Relaxed structures: Cmcm CaAg(001) on P31c Si3N4(10-10)

4 cells of CaAg(001) on 2 of Si3N4(10-10), with [100] along [1-210]; the film is strained by −0.4% and −2.7% in the plane and +1.6% along its normal. The learned potential PET-MAD placed the film on the substrate, for up to three pairs of terminations. DFT then relaxed up to 6 Å on each side of the interface, with the rest of the substrate held and the rest of the film rigid, and the same atoms of each slab alone.

The interface (20 Ag, 20 Ca, 96 N and 72 Si atoms), relaxed in r2SCAN+rVV10:
208
Lattice="0 7.7442 0 -11.2272 0 0 0 0 44.8" pbc="T T F"
N -10.384 6.242 6.899
N -4.771 6.242 6.899
N -9.709 1.291 7.082
N -4.096 1.291 7.082
N -8.443 3.973 7.48
N -2.829 3.973 7.48
Si -10.549 0.008 7.59
Si -4.936 0.008 7.59
Si -9.388 5.329 7.782
Si -3.775 5.329 7.782
Si -9.474 2.566 8.091
Si -3.86 2.566 8.091
Si -7.068 3.574 8.749
Si -1.454 3.574 8.749
N -11.09 2.799 8.986
N -5.476 2.799 8.986
N -5.782 0 9.132
N -0.168 0 9.132
N -8.212 2.407 9.289
N -2.599 2.407 9.289
N -9.683 5.553 9.455
N -4.07 5.553 9.455
N -6.954 5.07 9.654
N -1.34 5.07 9.654
Si -5.631 6.179 9.909
Si -0.017 6.179 9.909
Si -5.647 1.431 10.177
Si -0.034 1.431 10.177
Si -8.431 5.232 10.572
Si -2.817 5.232 10.572
Si -8.442 2.238 10.939
Si -2.828 2.238 10.939
N -9.784 1.181 11.151
N -4.171 1.181 11.151
N -6.88 1.651 11.438
N -1.266 1.651 11.438
N -8.733 3.848 11.543
N -3.12 3.848 11.543
N -11.046 6.541 11.597
N -5.433 6.541 11.597
N -8.233 6.516 11.692
N -2.62 6.516 11.692
Si -9.64 7.454 12.053
Si -4.027 7.454 12.053
Si -6.78 6.429 12.639
Si -1.166 6.429 12.639
Si -6.78 1.629 13.182
Si -1.166 1.629 13.182
Si -8.422 4.094 13.21
Si -2.808 4.094 13.21
N -6.89 4.9 13.455
N -1.277 4.9 13.455
N -8.203 2.452 13.739
N -2.589 2.452 13.739
N -9.584 0 13.76
N -6.777 0 13.76
N -3.97 0 13.76
N -1.163 0 13.76
N -11.009 2.452 13.781
N -5.396 2.452 13.781
N -9.697 4.9 14.065
N -4.083 4.9 14.065
Si -9.587 1.629 14.338
Si -3.973 1.629 14.338
Si -5.615 4.094 14.31
Si -0.001 4.094 14.31
Si -9.587 6.429 14.881
Si -3.973 6.429 14.881
Si -6.78 7.431 15.46
Si -1.166 7.431 15.46
N -11.009 6.5 15.873
N -8.203 6.536 15.894
N -5.396 6.5 15.873
N -2.589 6.536 15.894
N -5.929 3.872 15.996
N -0.316 3.872 15.996
N -9.697 1.687 16.071
N -4.083 1.687 16.071
N -6.89 1.158 16.376
N -1.277 1.158 16.376
Si -5.615 2.301 16.647
Si -0.001 2.301 16.647
Si -5.615 5.221 17.031
Si -0.001 5.221 17.031
Si -8.422 1.349 17.196
Si -2.808 1.349 17.196
Si -8.422 6.173 17.58
Si -2.808 6.173 17.58
N -9.697 5.03 17.851
N -4.083 5.03 17.851
N -8.736 0 18.231
N -3.123 0 18.231
N -6.89 5.559 18.156
N -1.277 5.559 18.156
N -11.009 2.664 18.333
N -5.396 2.664 18.333
N -8.203 2.628 18.354
N -2.589 2.628 18.354
Si -9.587 3.558 18.767
Si -3.973 3.558 18.767
Si -6.78 2.557 19.345
Si -1.166 2.557 19.345
Si -8.422 0.222 19.917
Si -2.808 0.222 19.917
Si -6.78 5.501 19.889
Si -1.166 5.501 19.889
N -6.89 1.028 20.162
N -1.277 1.028 20.162
N -8.203 6.324 20.446
N -2.589 6.324 20.446
N -9.584 3.872 20.467
N -6.777 3.872 20.467
N -3.97 3.872 20.467
N -1.163 3.872 20.467
N -11.009 6.324 20.488
N -5.396 6.324 20.488
N -9.697 1.028 20.772
N -4.083 1.028 20.772
Si -5.615 0.222 21.016
Si -0.001 0.222 21.016
Si -9.587 5.501 21.045
Si -3.973 5.501 21.045
Si -9.621 2.561 21.589
Si -4.007 2.561 21.588
Si -6.792 3.577 22.164
Si -1.178 3.578 22.165
N -11.063 2.6 22.564
N -5.449 2.599 22.562
N -8.245 2.732 22.601
N -2.631 2.73 22.603
N -5.928 7.713 22.699
N -0.317 7.717 22.704
N -9.649 5.541 22.776
N -4.033 5.533 22.778
N -6.833 5.008 23.139
N -1.22 5.006 23.143
Si -11.154 6.17 23.383
Si -5.537 6.168 23.377
Si -5.71 1.322 23.731
Si -0.092 1.329 23.738
Si -8.38 5.247 23.942
Si -2.767 5.237 23.951
Si -8.467 2.393 24.271
Si -2.851 2.393 24.273
N -9.785 1.288 24.558
N -4.175 1.295 24.56
N -6.982 1.709 24.884
N -1.366 1.714 24.895
N -8.757 3.919 25.047
N -10.812 6.563 25.041
N -8.049 6.562 24.99
N -5.192 6.576 25.027
N -2.437 6.558 24.99
N -3.141 3.908 25.063
Si -9.391 7.557 25.483
Si -3.774 7.558 25.483
Si -6.586 6.423 26.013
Si -0.987 6.406 26.022
Ca -5.364 2.987 26.44
Ca -10.956 3.046 26.549
Si -7.641 1.08 26.573
Si -2.009 1.088 26.561
Si -8.168 4.129 26.761
Si -2.576 4.09 26.806
N -6.64 4.922 26.799
N -1.072 4.928 26.848
N -0.94 7.694 27.149
N -6.543 7.704 27.15
N -7.846 2.54 27.356
N -2.216 2.509 27.411
Ag -10.063 0.289 28.238
Ag -4.337 7.681 28.329
Ag -4.259 4.901 28.446
Ag -9.692 5.247 28.417
Ca -6.967 6.232 28.918
Ca -1.327 6.255 28.931
Ca -8.316 2.71 29.61
Ca -2.902 2.349 29.681
Ag -0.034 1.89 30.571
Ag -5.791 0.799 30.73
Ag -5.638 3.642 30.671
Ag -10.69 4.542 30.877
Ca -3.954 6.038 31.13
Ca -9.464 7.425 31.07
Ag -4.588 0.028 33.225
Ca -1.411 0.062 33.225
Ag -10.202 1.964 33.225
Ca -7.025 1.999 33.225
Ag -4.588 3.9 33.225
Ca -1.411 3.934 33.225
Ag -10.202 5.836 33.225
Ca -7.025 5.871 33.225
Ca -9.433 0.04 35.565
Ag -6.285 0.051 35.572
Ca -3.819 1.976 35.565
Ag -0.671 1.987 35.572
Ca -9.433 3.913 35.565
Ag -6.285 3.923 35.572
Ca -3.819 5.849 35.565
Ag -0.671 5.859 35.572
Ag -4.502 0.04 37.831
Ag -10.115 1.976 37.831
Ag -4.502 3.912 37.831
Ag -10.115 5.848 37.831
Ca -1.357 0.046 37.871
Ca -6.97 1.982 37.871
Ca -1.357 3.918 37.871
Ca -6.97 5.854 37.871

The strained slab of Cmcm CaAg(001) alone (20 Ag and 20 Ca atoms), relaxed in r2SCAN+rVV10:
40
Lattice="0 7.7442 0 -11.2272 0 0 0 0 22.4" pbc="T T F"
Ca -6.668 1.695 6.542
Ca -1.06 3.682 6.544
Ca -6.96 5.593 6.544
Ca -1.341 7.528 6.545
Ag -9.915 1.386 6.585
Ag -4.305 3.999 6.583
Ag -10.011 5.929 6.601
Ag -4.393 7.174 6.602
Ca -3.671 1.737 8.786
Ag -0.483 1.683 8.817
Ca -9.284 3.63 8.789
Ag -6.098 3.695 8.817
Ag -0.459 5.634 8.858
Ag -6.071 7.489 8.856
Ca -3.602 5.574 8.984
Ca -9.216 7.535 8.979
Ag -10.03 1.7 11.215
Ca -6.853 1.735 11.214
Ag -4.416 3.636 11.215
Ca -1.239 3.671 11.214
Ag -10.03 5.572 11.215
Ca -6.853 5.607 11.214
Ag -4.416 7.508 11.215
Ca -1.239 7.543 11.214
Ca -3.647 1.713 13.555
Ag -0.499 1.723 13.562
Ca -9.261 3.649 13.555
Ag -6.113 3.659 13.562
Ca -3.647 5.585 13.555
Ag -0.499 5.595 13.562
Ca -9.261 7.521 13.555
Ag -6.113 7.531 13.562
Ag -9.943 1.713 15.821
Ag -4.329 3.649 15.821
Ag -9.943 5.585 15.821
Ag -4.329 7.521 15.821
Ca -6.798 1.718 15.861
Ca -1.184 3.654 15.861
Ca -6.798 5.59 15.861
Ca -1.184 7.526 15.861

The interface (20 Ag, 20 Ca, 96 N and 72 Si atoms), relaxed in r2SCAN+rVV10:
208
Lattice="0 7.7442 0 -11.2272 0 0 0 0 44.8" pbc="T T F"
Si -5.657 0.753 7.214
Si -0.044 0.753 7.214
N -9.63 1.053 7.356
N -4.016 1.053 7.356
N -9.039 3.832 7.491
N -3.425 3.832 7.491
N -6.952 1.631 7.686
N -1.338 1.631 7.686
N -11.148 6.882 7.705
N -5.534 6.882 7.705
Si -8.588 2.337 7.838
Si -2.974 2.337 7.838
N -8.276 6.314 8.062
N -2.663 6.314 8.062
Si -9.547 7.311 8.316
Si -3.933 7.311 8.316
Si -8.569 4.718 8.806
Si -2.955 4.718 8.806
Si -6.773 6.425 8.825
Si -1.159 6.425 8.825
Si -6.821 1.581 9.504
Si -1.208 1.581 9.504
N -6.881 4.861 9.501
N -1.267 4.861 9.501
N -8.334 2.305 9.655
N -2.721 2.305 9.655
N -11.06 2.429 9.993
N -5.447 2.429 9.993
N -9.642 7.73 9.986
N -6.766 7.704 9.999
N -4.028 7.73 9.986
N -1.152 7.704 9.999
N -9.76 4.974 10.119
N -4.146 4.974 10.119
Si -5.645 4.106 10.431
Si -0.031 4.106 10.431
Si -9.627 1.611 10.517
Si -4.014 1.611 10.517
Si -9.611 6.413 11.069
Si -3.997 6.413 11.069
Si -6.785 7.4 11.672
Si -1.172 7.4 11.672
N -11.004 6.506 12.091
N -8.209 6.502 12.068
N -5.39 6.506 12.091
N -2.595 6.502 12.068
N -9.697 1.687 12.238
N -4.083 1.687 12.238
N -5.929 3.872 12.163
N -0.316 3.872 12.163
N -6.89 1.158 12.543
N -1.277 1.158 12.543
Si -5.615 2.301 12.814
Si -0.001 2.301 12.814
Si -5.615 5.221 13.198
Si -0.001 5.221 13.198
Si -8.422 1.349 13.364
Si -2.808 1.349 13.364
Si -8.422 6.173 13.748
Si -2.808 6.173 13.748
N -9.697 5.03 14.018
N -4.083 5.03 14.018
N -6.89 5.559 14.323
N -1.277 5.559 14.323
N -8.736 0 14.399
N -3.123 0 14.399
N -8.203 2.628 14.521
N -2.589 2.628 14.521
N -11.009 2.664 14.5
N -5.396 2.664 14.5
Si -9.587 3.558 14.935
Si -3.973 3.558 14.935
Si -6.78 2.557 15.513
Si -1.166 2.557 15.513
Si -8.422 0.222 16.085
Si -2.808 0.222 16.085
Si -6.78 5.501 16.056
Si -1.166 5.501 16.056
N -6.89 1.028 16.329
N -1.277 1.028 16.329
N -9.584 3.872 16.634
N -6.777 3.872 16.634
N -3.97 3.872 16.634
N -1.163 3.872 16.634
N -8.203 6.324 16.613
N -2.589 6.324 16.613
N -11.009 6.324 16.655
N -5.396 6.324 16.655
N -9.697 1.028 16.939
N -4.083 1.028 16.939
Si -5.615 0.222 17.184
Si -0.001 0.222 17.184
Si -9.587 5.501 17.212
Si -3.973 5.501 17.212
Si -9.587 2.557 17.756
Si -3.973 2.557 17.756
Si -6.78 3.558 18.334
Si -1.166 3.558 18.334
N -11.009 2.628 18.747
N -5.396 2.628 18.747
N -8.203 2.664 18.768
N -2.589 2.664 18.768
N -5.929 0 18.87
N -0.316 0 18.87
N -9.697 5.559 18.945
N -4.083 5.559 18.945
N -6.89 5.03 19.25
N -1.277 5.03 19.25
Si -5.615 6.173 19.521
Si -0.001 6.173 19.521
Si -5.615 1.349 19.905
Si -0.001 1.349 19.905
Si -8.422 5.221 20.07
Si -2.808 5.221 20.07
Si -8.422 2.301 20.454
Si -2.808 2.301 20.454
N -9.697 1.158 20.725
N -4.083 1.158 20.725
N -6.899 1.676 21.007
N -1.252 1.733 21.034
N -8.747 3.88 21.124
N -3.085 3.884 21.139
N -11.008 6.508 21.205
N -8.186 6.497 21.219
N -5.397 6.522 21.207
N -2.581 6.505 21.203
Si -9.58 7.405 21.609
Si -3.976 7.413 21.64
Si -6.772 6.435 22.239
Si -1.179 6.434 22.205
Si -6.758 1.647 22.728
Si -1.188 1.672 22.755
Si -8.434 4.114 22.825
Si -2.805 4.117 22.849
N -6.904 4.927 23.088
N -1.308 4.988 23.185
N -6.765 0.033 23.344
N -1.188 0.036 23.265
N -8.196 2.454 23.272
N -5.376 2.492 23.255
N -2.599 2.46 23.335
N -9.555 7.711 23.287
N -3.979 7.708 23.324
N -11.094 2.377 23.623
N -4.074 4.89 23.744
Si -9.539 1.588 23.811
Si -4.015 1.61 23.829
N -9.638 4.889 23.812
Si -5.63 4.085 23.969
Si -0.075 4.675 24.41
Si -9.531 6.474 24.503
Si -4.042 6.431 24.557
Si -1.174 7.393 24.919
Si -6.698 7.451 25.055
N -11.114 6.318 25.231
Si -0.095 2.242 25.395
N -9.711 1.587 25.538
N -5.418 6.507 25.527
N -4.126 1.571 25.556
N -6.055 3.722 25.557
N -2.659 6.805 25.582
N -8.278 6.858 25.615
N -0.466 3.798 25.871
N -1.207 1.051 25.984
N -6.871 1.086 26.148
Si -5.574 2.299 26.275
Si -8.574 0.695 26.468
Si -2.97 0.664 26.48
Ca -6.622 5.187 27.065
Ca -1.013 5.62 27.263
Ca -0.996 2.195 28.253
Ag -9.639 4.091 28.28
Ag -4.03 6.824 28.267
Ag -4.135 2.627 28.357
Ag -9.657 0.477 28.619
Ca -6.587 0.848 28.635
Ag -0.246 4.579 30.395
Ag -5.819 6.18 30.414
Ag -5.909 3.016 30.531
Ca -3.297 4.599 30.536
Ag -0.275 0.31 30.592
Ca -3.466 0.676 30.641
Ca -8.944 6.192 30.584
Ca -9.142 2.517 30.744
Ag -9.885 0.613 32.931
Ca -6.708 0.579 32.931
Ag -4.272 2.55 32.931
Ca -1.095 2.515 32.931
Ag -9.885 4.486 32.931
Ca -6.708 4.451 32.931
Ag -4.272 6.422 32.931
Ca -1.095 6.387 32.931
Ca -3.503 0.601 35.271
Ag -0.354 0.59 35.278
Ca -9.116 2.537 35.271
Ag -5.968 2.526 35.278
Ca -3.503 4.473 35.271
Ag -0.354 4.462 35.278
Ca -9.116 6.409 35.271
Ag -5.968 6.398 35.278
Ag -9.798 0.601 37.537
Ag -4.185 2.537 37.537
Ag -9.798 4.473 37.537
Ag -4.185 6.409 37.537
Ca -6.654 0.595 37.577
Ca -1.04 2.531 37.577
Ca -6.654 4.467 37.577
Ca -1.04 6.404 37.577
